Relaxed structures from a DFT study of gaseous BH3(NH3); name: amminetrihydridoboron

They can include metastable forms and fragments. An ion may have rearranged or come apart. Learned potentials proposed many of the starting structures.

The neutral form of BH3(NH3) (1 B, 6 H and 1 N atoms, singlet), relaxed in ωB97X-D3(BJ):
8
pbc="F F F"
B -0.494 -0.09 0.682
H -0.329 -1.238 1.038
H -1.618 0.139 0.286
H -0.082 0.729 1.476
N 0.474 0.086 -0.654
H 0.402 1.027 -1.028
H 1.446 -0.088 -0.418
H 0.202 -0.566 -1.383

The cation of BH3(NH3) (1 B, 6 H and 1 N atoms, charge +1, doublet), relaxed in ωB97X-D3(BJ):
8
pbc="F F F"
B -0.569 -0.034 0.461
H -0.242 -0.88 1.355
H -1.706 0.153 0.217
H -0.107 0.271 1.607
N 0.478 0.094 -0.686
H 0.439 1.03 -1.103
H 1.446 -0.075 -0.406
H 0.26 -0.56 -1.444
